Relaxed crystal structures

ScAlP2 (P4/nmm), relaxed in r2SCAN+rVV10:
{"group": "P4/nmm", "origin": 2, "cell": {"a": 3.804, "c": 11.023}, "sites": [["Sc", "2c", 0.25, 0.25, 0.3891], ["Al", "2a", 0.75, 0.25, 0], ["P", "2c", 0.25, 0.25, 0.1294], ["P", "2c", 0.25, 0.25, 0.6268]]}

ScAlP2 (P3m1), relaxed in r2SCAN+rVV10:
{"group": "P3m1", "cell": {"a": 3.806, "c": 6.405}, "sites": [["P", "1a", 0, 0, 0], ["Sc", "1c", "2/3", "1/3", 0.1998], ["P", "1b", "1/3", "2/3", 0.4887], ["Al", "1a", 0, 0, 0.6443]]}

ScAlP2 (I41/amd), relaxed in r2SCAN+rVV10:
{"group": "I4_1/amd", "origin": 2, "cell": {"a": 5.257, "c": 10.172}, "sites": [["Sc", "4a", 0, 0.75, 0.125], ["Al", "4b", 0, 0.25, 0.375], ["P", "8e", 0, 0.25, 0.1351]]}

ScAlP2 (P3m1), relaxed in r2SCAN+rVV10:
{"group": "P3m1", "cell": {"a": 3.811, "c": 124.389}, "sites": [["P", "1a", 0, 0, 0], ["P", "1b", "1/3", "2/3", 0.0242], ["P", "1c", "2/3", "1/3", 0.0486], ["P", "1a", 0, 0, 0.073], ["P", "1b", "1/3", "2/3", 0.0973], ["P", "1c", "2/3", "1/3", 0.1216], ["P", "1a", 0, 0, 0.146], ["P", "1b", "1/3", "2/3", 0.1703], ["P", "1c", "2/3", "1/3", 0.1946], ["P", "1a", 0, 0, 0.219], ["P", "1b", "1/3", "2/3", 0.2433], ["P", "1c", "2/3", "1/3", 0.2676], ["P", "1a", 0, 0, 0.292], ["P", "1b", "1/3", "2/3", 0.3163], ["P", "1c", "2/3", "1/3", 0.3406], ["P", "1a", 0, 0, 0.365], ["P", "1b", "1/3", "2/3", 0.3893], ["P", "1c", "2/3", "1/3", 0.4137], ["P", "1a", 0, 0, 0.438], ["P", "1b", "1/3", "2/3", 0.4623], ["P", "1c", "2/3", "1/3", 0.488], ["Sc", "1c", "2/3", "1/3", 0.0116], ["Sc", "1a", 0, 0, 0.0363], ["Sc", "1b", "1/3", "2/3", 0.0607], ["Sc", "1c", "2/3", "1/3", 0.0851], ["Sc", "1a", 0, 0, 0.1094], ["Sc", "1b", "1/3", "2/3", 0.1338], ["Sc", "1c", "2/3", "1/3", 0.1581], ["Sc", "1a", 0, 0, 0.1825], ["Sc", "1b", "1/3", "2/3", 0.2068], ["Sc", "1c", "2/3", "1/3", 0.2311], ["Sc", "1a", 0, 0, 0.2555], ["Sc", "1b", "1/3", "2/3", 0.2798], ["Sc", "1c", "2/3", "1/3", 0.3042], ["Sc", "1a", 0, 0, 0.3285], ["Sc", "1b", "1/3", "2/3", 0.3528], ["Sc", "1c", "2/3", "1/3", 0.3772], ["Sc", "1a", 0, 0, 0.4015], ["Sc", "1b", "1/3", "2/3", 0.4257], ["Sc", "1c", "2/3", "1/3", 0.4498], ["Sc", "1a", 0, 0, 0.4734], ["P", "1b", "1/3", "2/3", 0.514], ["P", "1a", 0, 0, 0.5396], ["P", "1c", "2/3", "1/3", 0.5651], ["P", "1b", "1/3", "2/3", 0.5907], ["P", "1a", 0, 0, 0.6163], ["P", "1c", "2/3", "1/3", 0.6419], ["P", "1b", "1/3", "2/3", 0.6675], ["P", "1a", 0, 0, 0.6931], ["P", "1c", "2/3", "1/3", 0.7187], ["P", "1b", "1/3", "2/3", 0.7443], ["P", "1a", 0, 0, 0.7698], ["P", "1c", "2/3", "1/3", 0.7954], ["P", "1b", "1/3", "2/3", 0.821], ["P", "1a", 0, 0, 0.8466], ["P", "1c", "2/3", "1/3", 0.8722], ["P", "1b", "1/3", "2/3", 0.8978], ["P", "1a", 0, 0, 0.9234], ["P", "1c", "2/3", "1/3", 0.949], ["P", "1b", "1/3", "2/3", 0.9746], ["Al", "1b", "1/3", "2/3", 0.4951], ["Al", "1a", 0, 0, 0.5206], ["Al", "1c", "2/3", "1/3", 0.5462], ["Al", "1b", "1/3", "2/3", 0.5718], ["Al", "1a", 0, 0, 0.5974], ["Al", "1c", "2/3", "1/3", 0.6229], ["Al", "1b", "1/3", "2/3", 0.6485], ["Al", "1a", 0, 0, 0.6741], ["Al", "1c", "2/3", "1/3", 0.6997], ["Al", "1b", "1/3", "2/3", 0.7253], ["Al", "1a", 0, 0, 0.7509], ["Al", "1c", "2/3", "1/3", 0.7765], ["Al", "1b", "1/3", "2/3", 0.8021], ["Al", "1a", 0, 0, 0.8277], ["Al", "1c", "2/3", "1/3", 0.8532], ["Al", "1b", "1/3", "2/3", 0.8788], ["Al", "1a", 0, 0, 0.9044], ["Al", "1c", "2/3", "1/3", 0.93], ["Al", "1b", "1/3", "2/3", 0.9556], ["Al", "1a", 0, 0, 0.9813]]}

ScAlP2 (Pmn21), relaxed in r2SCAN+rVV10:
{"group": "Pmn2_1", "cell": {"a": 3.813, "b": 76.647, "c": 5.369}, "sites": [["Sc", "2a", 0, 0.0121, 0.493], ["Sc", "2a", 0, 0.9637, 0.493], ["Sc", "2a", 0, 0.0606, 0.4929], ["Sc", "2a", 0, 0.9152, 0.4929], ["Sc", "2a", 0, 0.109, 0.4929], ["Sc", "2a", 0, 0.8668, 0.4928], ["Sc", "2a", 0, 0.1575, 0.4928], ["Sc", "2a", 0, 0.8184, 0.4933], ["Sc", "2a", 0, 0.2063, 0.4949], ["Sc", "2a", 0, 0.7705, 0.5], ["P", "2a", 0, 0.0121, -0.007], ["P", "2a", 0, 0.9637, -0.007], ["P", "2a", 0, 0.0606, -0.007], ["P", "2a", 0, 0.9152, -0.0071], ["P", "2a", 0, 0.1091, -0.0071], ["P", "2a", 0, 0.8667, -0.0071], ["P", "2a", 0, 0.1575, -0.0072], ["P", "2a", 0, 0.8182, -0.0071], ["P", "2a", 0, 0.2061, -0.0064], ["P", "2a", 0, 0.77, -0.0138], ["P", "2a", 0, 0.2565, 0.9178], ["P", "2a", 0, 0.7163, 0.9], ["P", "2a", 0, 0.3085, 0.905], ["P", "2a", 0, 0.6657, 0.9041], ["P", "2a", 0, 0.3596, 0.9044], ["P", "2a", 0, 0.6148, 0.9042], ["P", "2a", 0, 0.4107, 0.9043], ["P", "2a", 0, 0.5638, 0.9043], ["P", "2a", 0, 0.4617, 0.9043], ["P", "2a", 0, 0.5128, 0.9043], ["Al", "2a", 0, 0.7415, 0.1418], ["Al", "2a", 0, 0.2826, 0.1462], ["Al", "2a", 0, 0.6911, 0.1516], ["Al", "2a", 0, 0.3341, 0.1501], ["Al", "2a", 0, 0.6403, 0.1504], ["Al", "2a", 0, 0.3852, 0.1502], ["Al", "2a", 0, 0.5893, 0.1502], ["Al", "2a", 0, 0.4362, 0.1502], ["Al", "2a", 0, 0.5383, 0.1502], ["Al", "2a", 0, 0.4872, 0.1502]]}

ScAlP2 (Pmm2), relaxed in r2SCAN+rVV10:
{"group": "Pmm2", "cell": {"a": 3.777, "b": 3.802, "c": 109.243}, "sites": [["Sc", "1a", 0, 0, 0], ["Sc", "1d", 0.5, 0.5, 0.0243], ["Sc", "1a", 0, 0, 0.0486], ["Sc", "1d", 0.5, 0.5, 0.0728], ["Sc", "1a", 0, 0, 0.0971], ["Sc", "1d", 0.5, 0.5, 0.1213], ["Sc", "1a", 0, 0, 0.1455], ["Sc", "1d", 0.5, 0.5, 0.1697], ["Sc", "1a", 0, 0, 0.1939], ["Sc", "1d", 0.5, 0.5, 0.2181], ["Sc", "1a", 0, 0, 0.2423], ["Sc", "1d", 0.5, 0.5, 0.2665], ["Sc", "1a", 0, 0, 0.2907], ["Sc", "1d", 0.5, 0.5, 0.3149], ["Sc", "1a", 0, 0, 0.3391], ["Sc", "1d", 0.5, 0.5, 0.3633], ["Sc", "1a", 0, 0, 0.3875], ["Sc", "1d", 0.5, 0.5, 0.4114], ["Sc", "1a", 0, 0, 0.4357], ["Sc", "1d", 0.5, 0.5, 0.458], ["P", "1d", 0.5, 0.5, 0.0002], ["P", "1a", 0, 0, 0.0246], ["P", "1d", 0.5, 0.5, 0.0487], ["P", "1a", 0, 0, 0.0729], ["P", "1d", 0.5, 0.5, 0.0971], ["P", "1a", 0, 0, 0.1213], ["P", "1d", 0.5, 0.5, 0.1455], ["P", "1a", 0, 0, 0.1697], ["P", "1d", 0.5, 0.5, 0.1939], ["P", "1a", 0, 0, 0.2181], ["P", "1d", 0.5, 0.5, 0.2423], ["P", "1a", 0, 0, 0.2665], ["P", "1d", 0.5, 0.5, 0.2907], ["P", "1a", 0, 0, 0.3149], ["P", "1d", 0.5, 0.5, 0.3391], ["P", "1a", 0, 0, 0.3633], ["P", "1d", 0.5, 0.5, 0.3875], ["P", "1a", 0, 0, 0.4118], ["P", "1d", 0.5, 0.5, 0.4355], ["P", "1a", 0, 0, 0.4628], ["P", "1d", 0.5, 0.5, 0.4908], ["P", "1a", 0, 0, 0.5164], ["P", "1d", 0.5, 0.5, 0.5419], ["P", "1a", 0, 0, 0.5674], ["P", "1d", 0.5, 0.5, 0.5929], ["P", "1a", 0, 0, 0.6185], ["P", "1d", 0.5, 0.5, 0.644], ["P", "1a", 0, 0, 0.6695], ["P", "1d", 0.5, 0.5, 0.695], ["P", "1a", 0, 0, 0.7206], ["P", "1d", 0.5, 0.5, 0.7461], ["P", "1a", 0, 0, 0.7716], ["P", "1d", 0.5, 0.5, 0.7972], ["P", "1a", 0, 0, 0.8227], ["P", "1d", 0.5, 0.5, 0.8482], ["P", "1a", 0, 0, 0.8737], ["P", "1d", 0.5, 0.5, 0.8993], ["P", "1a", 0, 0, 0.9248], ["P", "1d", 0.5, 0.5, 0.9503], ["P", "1a", 0, 0, 0.9758], ["Al", "1c", 0.5, 0, 0.4784], ["Al", "1b", 0, 0.5, 0.5038], ["Al", "1c", 0.5, 0, 0.5293], ["Al", "1b", 0, 0.5, 0.5548], ["Al", "1c", 0.5, 0, 0.5803], ["Al", "1b", 0, 0.5, 0.6058], ["Al", "1c", 0.5, 0, 0.6314], ["Al", "1b", 0, 0.5, 0.6569], ["Al", "1c", 0.5, 0, 0.6824], ["Al", "1b", 0, 0.5, 0.7079], ["Al", "1c", 0.5, 0, 0.7335], ["Al", "1b", 0, 0.5, 0.759], ["Al", "1c", 0.5, 0, 0.7845], ["Al", "1b", 0, 0.5, 0.81], ["Al", "1c", 0.5, 0, 0.8356], ["Al", "1b", 0, 0.5, 0.8611], ["Al", "1c", 0.5, 0, 0.8866], ["Al", "1b", 0, 0.5, 0.9121], ["Al", "1c", 0.5, 0, 0.9377], ["Al", "1b", 0, 0.5, 0.9634]]}

ScAlP2 (Pnma), relaxed in r2SCAN+rVV10:
{"group": "Pbnm", "cell": {"a": 6.288, "b": 13.369, "c": 3.826}, "sites": [["Sc", "4c", -0.022, 0.8586, 0.25], ["Al", "4c", 0.6268, 0.069, 0.25], ["P", "4c", 0.8037, 0.218, 0.25], ["P", "4c", 0.2562, 0.0312, 0.25]]}

ScAlP2 (Pmn21), relaxed in r2SCAN+rVV10:
{"group": "Pmn2_1", "cell": {"a": 3.768, "b": 7.982, "c": 5.4}, "sites": [["Sc", "2a", 0, 0.1036, 0.5], ["P", "2a", 0, 0.1177, 0.9836], ["P", "2a", 0, 0.6376, 0.9186], ["Al", "2a", 0, 0.3913, 0.146]]}

ScAlP2 (P3m1), relaxed in r2SCAN+rVV10:
{"group": "P3m1", "cell": {"a": 3.807, "c": 49.911}, "sites": [["P", "1a", 0, 0, 0], ["P", "1b", "1/3", "2/3", 0.0604], ["P", "1c", "2/3", "1/3", 0.1212], ["P", "1a", 0, 0, 0.1819], ["P", "1b", "1/3", "2/3", 0.2427], ["P", "1c", "2/3", "1/3", 0.3034], ["P", "1a", 0, 0, 0.3641], ["P", "1b", "1/3", "2/3", 0.4249], ["P", "1c", "2/3", "1/3", 0.4888], ["Sc", "1c", "2/3", "1/3", 0.029], ["Sc", "1a", 0, 0, 0.0905], ["Sc", "1b", "1/3", "2/3", 0.1515], ["Sc", "1c", "2/3", "1/3", 0.2123], ["Sc", "1a", 0, 0, 0.273], ["Sc", "1b", "1/3", "2/3", 0.3335], ["Sc", "1c", "2/3", "1/3", 0.3935], ["Sc", "1a", 0, 0, 0.4524], ["P", "1b", "1/3", "2/3", 0.5538], ["P", "1a", 0, 0, 0.6175], ["P", "1c", "2/3", "1/3", 0.6813], ["P", "1b", "1/3", "2/3", 0.7451], ["P", "1a", 0, 0, 0.8089], ["P", "1c", "2/3", "1/3", 0.8727], ["P", "1b", "1/3", "2/3", 0.9366], ["Al", "1b", "1/3", "2/3", 0.507], ["Al", "1a", 0, 0, 0.5705], ["Al", "1c", "2/3", "1/3", 0.6343], ["Al", "1b", "1/3", "2/3", 0.6981], ["Al", "1a", 0, 0, 0.7619], ["Al", "1c", "2/3", "1/3", 0.8257], ["Al", "1b", "1/3", "2/3", 0.8895], ["Al", "1a", 0, 0, 0.9535]]}

ScAlP2 (P3m1), relaxed in r2SCAN+rVV10:
{"group": "P3m1", "cell": {"a": 3.806, "c": 37.477}, "sites": [["Sc", "1a", 0, 0, 0], ["Sc", "1a", 0, 0, 0.239], ["Sc", "1b", "1/3", "2/3", 0.0783], ["Sc", "1b", "1/3", "2/3", 0.3201], ["Sc", "1c", "2/3", "1/3", 0.1583], ["Sc", "1c", "2/3", "1/3", 0.4021], ["Al", "1a", 0, 0, 0.5875], ["Al", "1a", 0, 0, 0.8424], ["Al", "1b", "1/3", "2/3", 0.5024], ["Al", "1b", "1/3", "2/3", 0.7574], ["Al", "1c", "2/3", "1/3", 0.6725], ["Al", "1c", "2/3", "1/3", 0.9272], ["P", "1a", 0, 0, 0.1176], ["P", "1a", 0, 0, 0.3601], ["P", "1a", 0, 0, 0.525], ["P", "1a", 0, 0, 0.78], ["P", "1b", "1/3", "2/3", 0.1984], ["P", "1b", "1/3", "2/3", 0.4405], ["P", "1b", "1/3", "2/3", 0.695], ["P", "1b", "1/3", "2/3", 0.9516], ["P", "1c", "2/3", "1/3", 0.0367], ["P", "1c", "2/3", "1/3", 0.2792], ["P", "1c", "2/3", "1/3", 0.61], ["P", "1c", "2/3", "1/3", 0.8649]]}
